Relaxed surfaces of CeMgSbN (P4/nmm)

Miller indices refer to the conventional cell with roughly a = 4.3 Å, c = 9.6 Å. A slab's termination, or an adsorbate's site, needn't be the most stable one. Unless it was free, the lattice is the bulk crystal's, which may come from another functional.

A (102) slab (8 Ce, 8 Mg, 8 N and 8 Sb atoms), relaxed in r2SCAN:
32
Lattice="4.2281 0 0 0 12.8083 0 0 0 26.6947" pbc="T T F"
Mg 1.057 10.857 7.413
Sb 1.057 8.029 7.836
N 1.057 4.086 8.16
Sb 3.171 12.276 8.462
Ce 3.171 4.823 8.693
Ce 1.057 2.033 8.938
Mg 3.171 9.479 9.089
N 3.171 2.826 9.576
Mg 1.057 7.957 10.668
N 1.057 1.471 11.132
Sb 1.057 5.168 11.344
Ce 3.171 2.238 11.825
Ce 1.057 12.136 11.898
Sb 3.171 9.379 11.991
Mg 3.171 6.625 12.534
N 3.171 0.095 12.577
N 1.057 11.564 14.118
Mg 1.057 5.034 14.16
Sb 1.057 2.28 14.704
Ce 3.171 12.332 14.796
Ce 1.057 9.422 14.87
Sb 3.171 6.491 15.35
N 3.171 10.189 15.563
Mg 3.171 3.703 16.027
N 1.057 8.834 17.118
Mg 1.057 2.18 17.606
Ce 3.171 9.627 17.757
Ce 1.057 6.836 18.002
Sb 1.057 12.192 18.233
N 3.171 7.574 18.535
Sb 3.171 3.631 18.858
Mg 3.171 0.802 19.282

A (103) slab (10 Ce, 10 Mg, 10 N and 10 Sb atoms), relaxed in r2SCAN with the first 16 atoms held:
40
Lattice="4.2281 0 0 0 15.9197 0 0 0 28.5724" pbc="T T F"
Mg 3.171 1.602 12.9
N 1.057 9.562 12.9
Sb 3.171 4.421 13.117
Ce 1.057 7.274 13.382
Ce 3.171 10.166 13.696
Sb 1.057 13.019 13.96
N 3.171 7.878 14.177
Mg 1.057 15.838 14.177
N 1.057 6.193 15.455
Mg 3.171 14.153 15.455
Sb 3.171 1.052 15.672
Ce 1.057 3.905 15.937
Ce 3.171 6.797 16.251
Sb 1.057 9.651 16.515
N 3.171 4.509 16.732
Mg 1.057 12.469 16.732
N 1.057 0.317 8.115
Ce 1.057 14.128 8.473
Sb 1.057 4 8.737
Ce 3.171 0.959 8.82
Mg 1.057 6.824 8.766
N 3.171 14.574 9.11
Sb 3.171 8.082 9.983
Mg 3.171 5.194 10.271
N 1.057 12.804 10.299
Ce 1.057 10.526 10.885
Ce 3.171 13.421 11.254
Sb 1.057 0.481 11.41
Mg 1.057 3.384 11.504
N 3.171 11.201 11.605
N 1.057 2.801 17.93
Sb 3.171 13.618 18.226
Mg 3.171 10.765 18.282
Ce 1.057 0.644 18.352
Ce 3.171 3.445 18.734
N 3.171 1.272 19.029
Mg 1.057 8.714 19.283
Sb 1.057 5.874 19.438
Mg 3.171 7.03 20.772
Sb 3.171 9.801 20.955

A (101) slab (6 Ce, 6 Mg, 6 N and 6 Sb atoms), relaxed in r2SCAN:
24
Lattice="4.2281 0 0 0 10.5083 0 0 0 26.7667" pbc="T T F"
Sb 1.057 6.031 7.456
Mg 3.171 7.694 7.891
N 1.057 2.856 8.891
Ce 3.171 3.787 9.127
Mg 1.057 7.223 10.014
Ce 1.057 1.202 10.252
Sb 3.171 9.056 10.547
N 3.171 2.142 10.63
Sb 1.057 4.925 11.76
Mg 3.171 6.778 12.295
N 1.057 1.416 12.517
Ce 3.171 2.376 12.872
Ce 1.057 10.134 13.894
N 3.171 0.586 14.25
Mg 1.057 5.733 14.472
Sb 3.171 7.585 15.007
N 1.057 10.368 16.137
Sb 1.057 3.455 16.22
Ce 3.171 0.8 16.515
Mg 3.171 5.287 16.753
Ce 1.057 8.723 17.64
N 3.171 9.654 17.876
Mg 1.057 4.817 18.876
Sb 3.171 6.48 19.31

A (001) slab (4 Ce, 4 Mg, 4 N and 4 Sb atoms), relaxed in r2SCAN with the first 7 atoms held:
16
Lattice="4.2281 0 0 0 4.2281 0 0 0 32.8854" pbc="T T F"
Mg 3.171 1.057 13.599
Mg 1.057 3.171 13.599
Sb 1.057 1.057 15.475
Ce 3.171 3.171 17.41
N 3.171 1.057 18.409
N 1.057 3.171 18.409
Ce 1.057 1.057 19.408
Ce 3.171 3.171 7.947
N 3.171 1.057 8.758
N 1.057 3.171 8.758
Ce 1.057 1.057 9.876
Sb 3.171 3.171 11.702
Sb 3.171 3.171 21.31
Mg 3.171 1.057 23.236
Mg 1.057 3.171 23.236
Sb 1.057 1.057 25.185
